Relaxed point defects in ScNiB4 (Pbam)

Each is one defect in a periodic cell, named by the atoms that it adds and removes. Nearby atoms may have rearranged, and its site needn't be the most stable one. Unless it was free, the lattice is the bulk crystal's, which may come from another functional.

One interstitial H atom (B32HNi8Sc8), relaxed in r2SCAN with the lattice free:
49
Lattice="0 0 -6.4887 -5.7839 0.0023 9.7331 -0.0044 11.2158 -9.7331" pbc="T T T"
Sc -0.722 9.548 -12.985
B -2.222 10.67 -11.352
Ni -0.778 6.597 -9.736
Sc -0.763 9.467 -9.747
B -0.119 3.439 -8.112
B -0.669 5.06 -8.112
B -2.111 5.968 -8.106
B -1.669 7.691 -8.108
B -2.76 9.033 -8.104
B -2.22 10.656 -8.108
Ni -0.776 6.602 -6.486
Sc -3.627 7.292 -6.492
Ni -3.641 10.203 -6.493
B -1.215 2.098 -4.863
B -0.12 3.443 -4.86
B -0.67 5.063 -4.866
B -3.667 5.248 -4.869
B -2.113 5.97 -4.869
B -1.672 7.695 -4.869
B -2.769 9.044 -4.862
B -4.566 9.12 -4.863
B -0.792 0.371 -4.834
B -4.988 10.847 -4.834
Ni -2.146 1.015 -3.224
Sc -2.154 3.918 -3.247
Sc -3.626 7.3 -3.247
Ni -3.634 10.203 -3.224
B -0.778 0.361 -1.648
B -1.22 2.091 -1.616
B -3.021 2.185 -1.616
B -4.111 3.527 -1.619
B -3.669 5.251 -1.618
B -5.111 6.158 -1.623
B -5.661 7.78 -1.623
B -4.561 9.128 -1.616
B -5.002 10.857 -1.648
Ni -2.139 1.016 -0.004
Sc -2.153 3.926 -0.003
Ni -5.004 4.617 0.003
B -3.558 0.549 1.625
B -3.011 2.174 1.627
B -4.108 3.523 1.62
B -5.11 6.155 1.623
B -5.66 7.775 1.629
Sc -5.017 1.751 3.23
Ni -5.002 4.621 3.242
H -5.78 0.002 3.807
B -3.56 0.562 4.87
Sc -5.058 1.67 6.482
